Relaxed surfaces of Cs2BaSnTe4 (I-42m)

Miller indices refer to the conventional cell with roughly a = 9.1 Å, c = 8.1 Å. A slab's termination, or an adsorbate's site, needn't be the most stable one. Unless it was free, the lattice is the bulk crystal's, which may come from another functional.

A (100) slab (3 Ba, 6 Cs, 3 Sn and 12 Te atoms), relaxed in r2SCAN+rVV10 with the first 8 atoms held:
24
Lattice="8.3411 0 0 0 9.0278 0 0 0 28.6094" pbc="T T F"
Te 1.642 2.913 12.704
Te 6.699 6.115 12.704
Cs 0 0 14.305
Cs 4.171 0 14.305
Sn 0 4.514 14.305
Ba 4.171 4.514 14.305
Te 6.699 2.913 15.906
Te 1.642 6.115 15.906
Te 2.377 1.379 8.392
Te 5.964 7.649 8.392
Cs 4.171 4.514 9.46
Cs 0 4.514 9.701
Sn 4.171 0 9.968
Ba 0 0 10.36
Te 5.696 1.814 11.511
Te 2.645 7.214 11.511
Te 2.645 1.814 17.099
Te 5.696 7.214 17.099
Ba 0 0 18.249
Sn 4.171 0 18.641
Cs 0 4.514 18.909
Cs 4.171 4.514 19.149
Te 5.964 1.379 20.218
Te 2.377 7.649 20.218

A (101) slab (6 Ba, 12 Cs, 6 Sn and 24 Te atoms), relaxed in r2SCAN+rVV10 with the first 24 atoms held:
48
Lattice="9.0278 0 0 0 12.2913 0 0 0 34.7593" pbc="T T F"
Te 6.115 3.377 13.546
Te 1.601 9.523 13.546
Cs 0 0.485 14.316
Ba 4.514 0.485 14.316
Ba 0 6.631 14.316
Cs 4.514 6.631 14.316
Te 1.601 3.739 15.087
Te 6.115 9.885 15.087
Te 7.427 6.091 17.26
Te 2.913 12.236 17.26
Sn 0 3.801 17.38
Cs 4.514 3.801 17.38
Cs 0 9.946 17.38
Sn 4.514 9.946 17.38
Te 7.427 1.511 17.499
Te 2.913 7.656 17.499
Te 1.601 3.862 19.672
Te 6.115 10.008 19.672
Ba 0 0.97 20.443
Cs 4.514 0.97 20.443
Cs 0 7.116 20.443
Ba 4.514 7.116 20.443
Te 6.115 4.224 21.214
Te 1.601 10.37 21.214
Cs 4.547 12.203 8.349
Te 5.461 3.462 8.903
Te 2.112 9.104 8.973
Ba 4.656 6.671 9.214
Cs 8.758 3.186 10.73
Te 7.753 11.685 10.72
Sn 0.273 9.445 11.059
Te 7.562 7.196 11.176
Sn 4.279 3.336 11.43
Te 2.804 1 11.465
Te 2.564 5.528 11.468
Cs 4.72 9.75 11.643
Cs 0.206 3.996 23.117
Te 7.318 0.455 23.295
Te 7.078 8.218 23.291
Sn 8.793 10.411 23.329
Te 3.048 6.551 23.583
Sn 4.787 4.302 23.7
Te 3.239 2.062 24.039
Cs 4.244 10.561 24.03
Ba 0.142 7.075 25.546
Te 6.626 4.642 25.786
Te 0.947 10.285 25.856
Cs 0.033 1.544 26.411

A (310) slab (4 Ba, 8 Cs, 4 Sn and 16 Te atoms), relaxed in r2SCAN+rVV10 with the first 10 atoms held:
32
Lattice="8.3411 0 0 -4.1706 14.2741 0 0 0 28.9943" pbc="T T F"
Sn 0 0 13.07
Ba 4.171 0 13.07
Te 2.529 6.722 13.9
Te 1.642 2.025 14.082
Cs 0 9.992 14.497
Cs 4.171 9.992 14.497
Te 5.812 3.685 14.912
Te 2.529 13.262 15.095
Ba 0 5.71 15.925
Sn 4.171 5.71 15.925
Te -1.197 9.6 8.195
Te 2.127 7.101 9.919
Ba 4.411 9.648 10.133
Sn 0.129 8.956 10.435
Te 6.715 1.178 11.196
Cs 4.452 4.626 11.401
Cs 0.147 4.474 11.525
Te 1.539 11.122 11.492
Te -2.534 12.327 12.05
Te -1.735 7.733 12.247
Te -1.637 12.566 16.615
Te 5.763 7.665 17.137
Cs 0.03 1.453 17.34
Cs 4.213 1.45 17.382
Te 1.384 9.234 17.836
Te 2.444 4.743 18.124
Ba 3.914 11.474 18.168
Sn -0.191 11.421 18.706
Te 1.555 13.232 19.846
Cs -0.397 7.118 20.148
Cs 3.774 7.593 20.206
Te -2.041 10.497 20.552
